Relaxed structures: NaSbO3/BiAl0.5Sc0.5O3 on LaAl0.5Sc0.5O3(001)

Each layer is strained to the substrate's lattice, and an alloy is one ordered cell. In a superlattice, the layers' middles were held while the interfaces relaxed.

Bulk BiAl0.5Sc0.5O3, strained in its (001) plane, started from a⁻a⁻c⁺ tilts (BiAl0.5Sc0.5O3), relaxed in r2SCAN:
{"group": "P2_1/c", "cell": {"a": 5.548, "b": 5.548, "c": 9.537, "beta": 125.37}, "sites": [["Al", "2d", 0.5, 0, 0.5], ["Bi", "4e", 0.251, 0.5399, 0.2571], ["O", "4e", 0.1705, 0.6978, 0.9506], ["O", "4e", 0.2742, 0.2102, 0.9596], ["O", "4e", 0.3507, 0.5203, 0.7612], ["Sc", "2a", 0, 0, 0]]}

Bulk BiAl0.5Sc0.5O3, strained in its (001) plane, started from a⁻a⁻c⁻ tilts (BiAl0.5Sc0.5O3), relaxed in r2SCAN:
{"group": "P-1", "cell": {"a": 5.484, "b": 5.485, "c": 5.548, "alpha": 61.61, "beta": 61.6, "gamma": 60.77}, "sites": [["Al", "1a", 0, 0, 0], ["Bi", "2i", 0.2269, 0.226, 0.2238], ["O", "2i", 0.1648, 0.3106, 0.7918], ["O", "2i", 0.2114, 0.8348, 0.6892], ["O", "2i", 0.3128, 0.7845, 0.1651], ["Sc", "1h", 0.5, 0.5, 0.5]]}

A superlattice of the two layers (6 Al, 11 Bi, 13 Na, 72 O, 13 Sb and 5 Sc atoms), relaxed in r2SCAN:
120
Lattice="5.548 0 0 0 5.548 0 -0.0748 0 46.1627" pbc="T T T"
O 3.903 1.318 0.392
O 4.239 4.077 0.386
O 0.222 0.172 1.793
Bi 5.49 2.451 1.832
O 2.266 2.905 1.952
Bi 2.961 5.341 1.974
O 4.162 4.01 3.5
O 3.847 1.271 3.559
Sc 5.539 0.001 3.873
Al 2.751 2.795 3.895
O 1.224 1.665 4.206
O 1.625 4.32 4.232
O 3.231 2.66 5.749
Bi 2.735 0.206 5.761
Bi 0.037 2.996 5.88
O 5.025 5.439 5.918
O 1.528 4.451 7.392
O 1.002 1.608 7.462
Al 5.521 0 7.776
Sc 2.747 2.774 7.776
O 4.491 3.94 8.091
O 3.966 1.097 8.161
O 0.463 0.112 9.633
Bi 5.48 2.553 9.665
O 2.243 2.886 9.807
Bi 2.773 5.327 9.775
O 3.763 1.166 11.35
O 4.288 3.871 11.28
Sc 5.507 0 11.664
Al 2.733 2.774 11.664
O 1.178 1.677 12.049
O 1.704 4.382 11.979
O 3.223 2.662 13.521
Bi 2.693 0.221 13.553
Bi -0.014 2.995 13.663
O 5.003 5.436 13.695
O 1.494 4.459 15.163
O 0.938 1.624 15.252
Al 5.481 5.532 15.539
Sc 2.731 2.809 15.556
O 3.883 1.055 15.925
O 4.455 3.942 15.851
O 0.419 0.142 17.39
Bi -0.025 2.502 17.459
Bi 2.768 5.431 17.536
O 2.246 2.817 17.562
O 3.767 1.183 19.068
O 4.252 3.803 19.22
Al 2.679 2.733 19.442
Sc 5.479 5.525 19.443
O 1.105 1.646 19.675
O 1.498 4.209 19.778
Bi 0.032 2.99 21.11
Na 2.661 0.139 21.243
O 3.114 2.591 21.379
O 5.015 5.432 21.459
O 1.484 4.277 22.909
O 1.129 1.53 22.968
Sb 2.738 2.725 23.292
Sb 5.457 5.521 23.336
O 3.905 1.173 23.723
O 4.296 3.927 23.676
O 0.452 0.076 25.214
Na 5.442 2.572 25.235
O 2.206 2.88 25.197
Na 2.757 5.331 25.238
O 3.896 1.181 26.765
O 4.293 3.958 26.763
Sb 2.705 2.758 27.104
Sb 5.481 5.531 27.117
O 1.114 1.567 27.449
O 1.521 4.339 27.459
Na 2.657 0.176 29.021
O 3.198 2.649 29.009
Na -0.026 2.947 29.018
O 4.978 5.424 29.012
O 1.109 1.58 30.57
O 1.515 4.354 30.57
Sb 5.473 0 30.915
Sb 2.699 2.774 30.915
O 3.883 1.194 31.26
O 4.289 3.968 31.26
O 0.42 0.115 32.821
Na 5.427 2.592 32.821
O 2.205 2.889 32.821
Na 2.745 5.366 32.821
O 3.883 1.194 34.382
O 4.289 3.968 34.382
Sb 5.473 0 34.727
Sb 2.699 2.774 34.727
O 1.109 1.58 35.072
O 1.515 4.354 35.072
Na 2.653 0.182 36.633
O 3.194 2.659 36.633
Na -0.029 2.956 36.633
O 4.979 5.433 36.633
O 1.1 1.578 38.202
O 1.51 4.356 38.199
Sb 2.692 2.773 38.541
Sb 5.465 5.546 38.557
O 3.869 1.189 38.887
O 4.283 3.961 38.889
O 2.194 2.889 40.444
O 0.387 0.109 40.477
Na 5.413 2.588 40.468
Na 2.727 5.37 40.462
O 3.855 1.185 42.039
O 4.278 3.952 42.051
Sb 2.677 2.77 42.346
Sb 5.453 5.547 42.414
O 1.096 1.589 42.709
O 1.511 4.349 42.711
Na 2.713 0.147 44.235
Na 5.451 2.956 44.214
O 3.142 2.648 44.266
O 5.04 5.462 44.314
O 1.51 4.458 45.925
O 0.946 1.717 45.984
Sb 2.59 2.832 46.12
Al 0.004 5.53 46.057
